Relaxed structures: amorphous In56Zn36Ga8 oxide

A learned potential made each cell by melting and quenching, and DFT then relaxed it at 0 K.

A cell of the glass, with its volume free (Ga3In25O58Zn16), relaxed in r2SCAN+rVV10:
102
Lattice="10.9303 0 0 0 10.9303 0 0 0 10.9303" pbc="T T T"
O 1.292 3.997 0.016
Ga 10.549 2.906 0.166
O 6.781 2.945 0.439
In 8.052 4.7 0.429
O 10.531 9.759 0.744
O 3.696 2.302 0.84
O 4.177 7.889 0.807
O 2.359 9.919 0.797
O 8.282 0.354 0.868
O 1.227 6.962 0.884
O 7.289 8.317 0.957
O 0.678 1.617 1.123
In 5.057 4.05 1.19
O 9.457 6.042 1.365
Zn 3.04 6.401 1.441
Ga 2.027 3.143 1.579
O 6.553 5.634 1.631
O 9.277 3.099 1.667
Zn 0.936 8.741 1.867
O 5.524 10.813 1.933
In 10.068 0.372 2.211
In 7.441 1.946 2.24
O 3.283 4.61 2.215
In 3.966 9.375 2.215
Zn 0.196 6.071 2.438
Zn 8.057 6.978 2.431
Zn 7.09 9.682 2.61
In 4.289 1.367 2.713
O 0.856 4.3 2.833
O 5.68 2.905 3.035
O 3.253 7.623 3.208
O 2.472 2.258 3.269
O 0.5 10.118 3.337
O 8.127 0.334 3.375
O 8.588 8.488 3.521
O 0.381 7.539 3.574
In 10.069 3.541 3.666
O 3.506 10.673 3.87
O 10.576 1.563 4.045
In 2.672 4.301 4.181
O 5.93 8.833 4.159
In 1.579 0.658 4.345
O 8.113 2.96 4.278
Zn 4.856 7.218 4.345
In 6.493 4.264 4.568
O 4.73 5.351 4.637
O 7.74 5.995 4.641
Zn 10.295 8.968 4.603
In 2.006 7.692 4.899
In 8.792 1.064 5.193
Zn 4.691 10.047 5.304
O 10.481 4.613 5.425
In 7.644 8.326 5.419
O 2.19 5.765 5.636
O 3.095 3.139 5.871
Ga 9.085 5.671 5.886
O 3.868 8.323 5.868
O 8.921 10.006 5.922
O 0.796 8.811 6.146
O 2.159 0.437 6.282
Zn 4.148 4.656 6.464
O 5.697 0.138 6.607
O 5.965 3.759 6.586
O 9.366 7.355 6.622
Zn 0.939 4.979 6.83
O 9.694 1.536 6.945
O 6.653 7.968 7.26
In 2.241 2.07 7.485
O 8.607 4.938 7.516
In 5.584 1.983 7.631
Zn 1.86 10.043 7.581
In 4.173 7.573 7.742
Zn 9.562 10.683 7.705
In 0.157 7.913 7.955
O 0.894 3.491 8.065
O 4.084 5.599 8.074
In 9.645 3.159 8.195
Zn 6.791 4.526 8.224
Zn 8.127 6.916 8.292
In 6.228 9.849 8.28
O 7.456 2.65 8.539
O 0.965 6.053 8.619
O 2.426 8.468 8.571
O 3.861 2.858 8.678
O 0.092 9.932 8.678
O 2.36 0.608 9.143
O 8.108 10.295 9.064
O 5.622 0.69 9.395
In 2.725 4.651 9.395
O 5.077 8.524 9.394
O 9.561 7.56 9.54
O 7.059 5.817 9.666
O 9.992 1.638 9.827
In 7.648 1.297 10.082
Zn 3.907 1.352 10.105
O 9.669 4.301 10.083
Zn 3.174 8.852 10.298
In 0.796 0.102 10.416
In 10.819 6.057 10.474
In 8.785 9.185 10.743
O 4.165 5.392 10.771
In 5.815 7.021 10.876

A cell of the glass, with its volume free (Ga4In24O57Zn15), relaxed in r2SCAN+rVV10:
100
Lattice="10.81 0 0 0 10.81 0 0 0 10.81" pbc="T T T"
O 10.549 4.523 0.395
O 1.525 6.731 0.513
O 4.568 7.468 0.513
O 7.463 5.384 0.805
O 7.197 0.912 0.936
O 9.88 1.496 0.918
In 0.852 2.774 0.863
In 3.278 5.785 0.891
Zn 5.177 1.165 0.994
Zn 7.359 9.729 1.149
O 9.646 7.46 1.189
O 1.109 9.831 1.29
O 4.323 10.206 1.305
Zn 0.193 5.814 1.839
In 5.877 4.345 1.904
O 2.273 1.772 2.135
Zn 4.805 8.484 2.192
Ga 8.598 1.16 2.296
In 7.953 6.847 2.323
O 5.082 2.529 2.386
O 8.904 10.154 2.428
O 6.672 8.571 2.596
In 10.552 8.869 2.594
In 2.578 10.613 2.606
O 1.037 4.11 2.683
O 3.902 5.062 2.717
In 2.911 3.325 3.395
O 9.162 5.267 3.437
O 6.377 5.776 3.359
O 0.59 7.04 3.408
O 9.105 2.274 3.66
O 6.952 0.687 3.811
O 3.882 8.069 3.821
O 9.003 7.995 3.951
Zn 5.268 1.516 4.102
O 1.13 9.777 4.084
In 10.5 3.638 4.243
Zn 4.567 6.213 4.256
In 7.593 9.508 4.294
O 3.778 0.169 4.433
Zn 7.568 5.035 4.688
Ga 9.941 6.552 4.658
In 1.951 7.816 4.802
O 1.536 2.779 5.13
O 4.22 2.875 5.129
Zn 4.551 9.329 5.32
In 8.029 1.667 5.395
O 2.807 5.974 5.415
O 0.019 5.219 5.62
Zn 10.699 10.037 5.629
O 6.908 3.566 5.696
O 8.879 10.499 5.738
In 2.585 1.117 5.923
O 6.328 8.866 5.874
O 8.456 6.209 6.024
O 5.403 5.839 6.093
O 0.23 8.107 6.262
Ga 5.113 3.928 6.421
In 1.741 4.473 6.481
O 3.094 8.661 6.485
O 9.409 2.74 6.569
O 6.655 0.912 6.807
O 0.963 0.217 7.009
In 6.85 7.155 7.058
In 3.716 6.699 7.3
Zn 9.859 6.87 7.293
In 7.864 3.857 7.632
O 3.602 4.486 7.582
O 3.642 1.144 7.658
In 7.833 10.234 7.687
In 1.472 8.948 7.896
O 8.442 8.294 7.974
O 5.762 3.127 8.098
Ga 5.43 1.222 8.194
In 10.579 1.937 8.171
O 0.876 3.733 8.183
O 1.91 6.809 8.36
O 7.231 5.611 8.544
O 5.214 7.529 8.547
O 9.234 0.414 8.967
O 9.87 6.166 9.093
O 6.14 10.523 9.082
O 8.761 3.119 9.341
Zn 2.762 0.723 9.404
In 4.005 3.538 9.412
O 2.855 9.554 9.492
In 0.941 5.35 9.587
O 0.142 9.079 9.612
O 1.066 1.449 9.897
In 9.209 7.97 9.965
In 4.867 9.159 9.961
O 4.441 1.618 10.059
In 6.191 6.416 10.161
Zn 8.321 1.53 10.294
Zn 8.855 4.767 10.354
Zn 10.745 -0.001 10.616
O 7.207 8.318 10.624
O 2.396 4.105 10.652
O 4.988 4.785 10.796
Zn 1.722 8.532 10.775

A cell of the glass, with its volume free (Ga4In24O58Zn16), relaxed in r2SCAN+rVV10:
102
Lattice="10.9145 0 0 0 10.9145 0 0 0 10.9145" pbc="T T T"
Zn 5.753 0.252 0.074
Zn 7.393 8.9 0.118
O 10.198 2.122 0.165
O 3.172 6.191 0.176
O 1.05 4.304 0.31
O 6.332 7.174 0.432
O 9.071 8.015 0.41
Zn 10.408 5.646 0.595
O 7.586 10.745 0.863
O 3.109 8.971 1.015
O 1.746 1.204 1.065
O 3.996 3.213 1.416
In 1.566 7.54 1.372
In 7.661 3.982 1.472
O 0.297 9.212 1.621
O 4.851 0.182 1.811
In 2.685 4.782 1.867
In 0.076 2.375 2.068
Ga 9.666 8.163 2.229
Zn 3.294 1.424 2.268
Ga 6.504 7.149 2.278
O 6.85 2.352 2.445
O 10.49 6.451 2.37
Zn 6.67 0.36 2.523
O 9.344 3.68 2.756
O 6.735 5.379 2.767
O 2.372 6.553 2.938
In 3.873 9.55 2.91
O 4.912 7.716 2.995
O 7.895 8.191 2.954
O 10.007 0.924 3.112
O 1.25 3.72 3.097
Zn 0.342 10.372 3.265
O 2.193 10.782 3.495
In 5.396 3.351 3.616
O 3.904 4.767 3.899
In 10.439 5.031 3.976
In 8.495 2.04 4.127
O 3.812 2.075 4.052
O 7.405 0.181 4.249
Ga 3.943 6.632 4.198
O 10.205 8.94 4.178
Zn 8.33 9.336 4.55
Zn 2.484 3.598 4.654
Zn 7.124 5.652 4.714
O 4.498 10.11 4.756
O 7.025 3.578 4.9
In 2.975 0.555 5.384
O 8.947 5.744 5.447
O 2.846 7.491 5.426
O 0.983 4.932 5.491
O 5.505 6.403 5.462
O 9.695 2.977 5.598
In 5.986 10.782 5.942
Zn 0.125 9.248 5.959
O 2.192 2.454 6.256
Zn 8.21 3.948 6.373
Zn 1.412 6.548 6.377
O 7.717 9.441 6.407
O 10.467 0.072 6.643
O 1.926 10.046 6.586
O 7.198 1.394 6.739
In 0.398 3.333 6.799
O 4.368 0.912 7.073
In 4.756 5.668 7.219
Zn 9.654 6.249 7.208
In 3.227 8.534 7.174
O 0.062 7.74 7.281
O 5.141 9.314 7.353
In 8.692 0.196 7.508
O 5.093 3.721 7.539
Zn 3.543 2.56 7.704
O 2.827 6.264 7.818
Zn 0.951 0.239 8.008
In 6.875 8.493 8.117
O 7.894 4.194 8.236
O 10.838 4.878 8.296
In 6.547 2.487 8.379
O 0.248 2.184 8.539
O 8.445 7.039 8.564
Zn 4.225 10.686 8.71
O 5.629 6.789 8.761
O 8.422 9.709 9.132
O 8.35 1.602 9.194
O 3.019 8.939 9.249
O 2.473 0.697 9.282
In 9.563 3.385 9.396
O 3.096 3.591 9.448
In 10.091 8.249 9.416
In 1.842 5.51 9.516
O 0.049 10.211 9.75
O 5.212 1.663 9.815
In 7.216 5.759 9.753
O 5.708 9.484 9.992
In 1.51 2.373 10.237
O 0.568 6.979 10.422
In 4.404 7.809 10.445
In 9.25 0.3 10.633
Ga 4.602 3.283 10.594
O 6.249 4.114 10.67
O 8.833 4.814 10.846
In 1.868 10.223 10.803

A cell of the glass, with its volume free (Ga3In25O58Zn16), relaxed in r2SCAN+rVV10:
102
Lattice="10.9722 0 0 0 10.9722 0 0 0 10.9722" pbc="T T T"
Zn 6.851 0.306 0.005
O 10.388 2.096 0.063
Zn 1.08 6.72 0.276
O 8.13 4.823 0.353
In 1.43 1.632 0.544
O 0.784 8.625 0.476
O 3.32 0.596 0.59
O 3.696 8.127 0.591
O 8.783 10.466 0.795
In 10.032 3.912 1.027
O 5.926 1.865 1.119
O 7.075 7.507 1.373
O 6.078 10.126 1.545
Zn 5.307 8.308 1.632
Zn 9.825 0.85 1.678
O 4.479 5.865 1.826
In 4.987 3.851 1.944
O 1.411 5.923 2.01
O 0.665 0.188 2.117
In 7.678 5.752 2.245
In 7.935 9.205 2.224
In 4.631 0.536 2.272
O 8.952 2.383 2.385
O 0.677 2.976 2.397
Zn 0.464 9.192 2.353
Zn 7.136 2.156 2.715
O 9.653 5.087 2.757
O 3.629 2.66 2.883
In 2.997 6.968 2.865
O 9.76 8.296 2.883
O 6.701 4.077 3.069
Zn 10.961 6.504 3.169
O 4.594 8.159 3.504
O 1.881 8.645 3.475
In 2.059 3.923 3.603
O 6.01 1.142 3.906
O 3.452 0.09 3.974
In 1.406 0.714 4.038
In 9.95 3.297 3.983
O 7.549 6.392 4.263
O 7.433 9.17 4.352
O 2.664 5.611 4.514
O 10.279 1.076 4.586
In 5.894 7.533 4.929
In 9.094 7.823 4.901
O 0.039 6.955 5.014
In 4.231 1.922 5.091
Zn 6.783 4.538 5.061
O 2.137 2.353 5.153
In 3.039 9.122 5.162
In 6.287 10.651 5.343
O 0.203 4.24 5.405
O 5.089 3.713 5.517
O 8.491 3.515 5.636
Ga 1.451 6.037 5.976
O 4.983 9.127 6.02
O 1.632 10.494 5.99
Zn 10.685 10.617 6.035
Zn 9.093 1.698 6.118
O 5.927 6.08 6.414
O 2.637 7.444 6.462
O 9.517 9.243 6.59
O 7.71 0.511 6.699
O 4.991 0.757 6.697
Zn 0.983 2.845 6.671
O 8.78 6.852 6.749
In 9.589 4.859 6.957
O 2.389 4.529 7.225
In 4.463 4.764 7.21
O 10.774 1.196 7.266
O 0.29 6.148 7.624
Ga 10.239 7.731 7.745
Ga 8.227 10.017 7.762
Zn 6.348 1.608 7.94
In 7.034 6.959 8.033
Zn 4.955 10.053 8.023
Zn 1.509 10.577 8.027
O 6.734 9.025 8.059
O 10.727 3.54 8.217
Zn 2.319 7.788 8.3
O 5.217 3.184 8.423
O 0.582 8.841 8.464
O 8.154 5.188 8.57
O 3.206 9.569 8.71
In 9.78 1.818 9.066
In 1.343 4.613 9.099
O 5.487 6.019 9.094
O 7.762 2.308 9.199
O 9.067 10.79 9.154
O 9.203 7.831 9.378
O 5.548 0.476 9.502
In 6.779 4.092 9.724
O 2.393 6.375 9.74
O 1.042 0.063 9.982
In 4.309 2.13 10.115
Zn 9.14 6.04 10.083
O 2.338 2.965 10.152
In 10.309 9.544 10.223
O 10.876 5.276 10.609
In 4.242 6.173 10.72
In 2.622 9.707 10.735
O 4.952 4.069 10.874

A cell of the glass, with its volume free (Ga4In24O57Zn15), relaxed in r2SCAN+rVV10:
100
Lattice="10.8394 0 0 0 10.8394 0 0 0 10.8394" pbc="T T T"
O 8.196 1.46 0.094
In 0.079 5.579 0.461
O 1.404 7.156 0.537
In 3.408 7.714 0.727
O 8.204 9.719 0.868
O 5.194 0.544 1.049
O 0.201 0.97 1.076
O 6.594 3.641 1.175
O 4.255 5.834 1.311
O 2.959 3.394 1.425
In 6.445 5.74 1.368
Zn 9.195 8.111 1.383
Zn 9.089 0.618 1.646
In 6.239 9.603 1.616
In 1.375 10.035 1.822
O 10.762 4.136 1.954
In 1.289 2.484 2.214
O 8.721 6.274 2.236
O 6.361 7.645 2.197
O 10.7 8.764 2.416
O 3.021 8.741 2.531
Zn 4.303 0.791 2.722
O 2.403 0.675 2.8
In 3.892 4.474 2.998
O 7.758 1.099 3.054
In 6.871 3.042 3.153
Ga 9.739 5.032 3.208
O 5.995 5.018 3.458
O 2.013 5.464 3.465
O 4.879 2.422 3.588
Zn 7.576 7.35 3.628
O 5.521 10.264 3.65
O 10.515 0.35 3.764
In 2.128 7.442 3.817
O 8.284 9.218 3.833
O 8.782 3.603 3.944
Ga 10.113 9.376 4.137
Zn 9.39 1.807 4.338
O 1.656 2.597 4.361
Ga 7.247 10.675 4.465
Zn 1.431 0.511 4.65
O 10.338 5.775 4.802
O 0.794 8.563 4.925
O 3.839 4.412 5.174
In 1.485 4.479 5.302
O 3.639 7.47 5.35
In 4.477 9.359 5.336
In 3.78 2.252 5.366
O 7.258 6.809 5.423
In 5.688 5.383 5.575
O 3.073 0.068 5.681
O 8.247 0.973 5.671
Zn 8.933 4.745 5.912
O 6.476 9.674 6.011
O 7.175 4.02 6.257
O 9.342 8.814 6.284
O 10.58 3.572 6.43
In 0.003 7.33 6.442
O 0.378 0.098 6.458
Ga 7.6 8.248 6.503
O 5.213 1.604 6.79
O 1.478 5.795 6.942
O 2.521 2.938 6.998
In 7.251 2.109 7.132
In 0.733 1.903 7.266
Zn 2.086 10.109 7.345
Zn 9.469 10.498 7.304
In 3.154 6.983 7.434
O 5.14 5.963 7.532
O 9.535 6.032 7.515
O 4.356 9.002 7.674
Zn 5.851 10.482 7.797
O 1.423 8.326 7.86
O 7.77 0.212 8.191
In 0.082 4.558 8.319
O 7.355 8.086 8.328
In 3.777 2.003 8.39
O 2.094 0.765 8.719
Zn 5.934 4.614 8.726
O 10.502 2.401 8.978
O 7.145 3.115 8.967
In 5.445 7.646 9.084
In 8.437 6.499 9.239
O 5.111 0.673 9.306
O 10.3 10.168 9.309
O 3.553 6.714 9.56
O 4.559 3.465 9.651
In 0.694 8.516 9.83
O 1.361 4.615 9.911
Zn 8.444 10.552 9.936
Zn 0.505 0.892 9.983
Zn 8.884 2.954 9.986
O 9.442 4.782 9.989
O 6.57 6.04 10.081
Zn 3.977 10.49 10.449
O 9.813 7.418 10.475
In 3.259 4.751 10.616
In 6.139 2.08 10.671
O 5.059 8.823 10.801
O 2.258 9.679 10.783
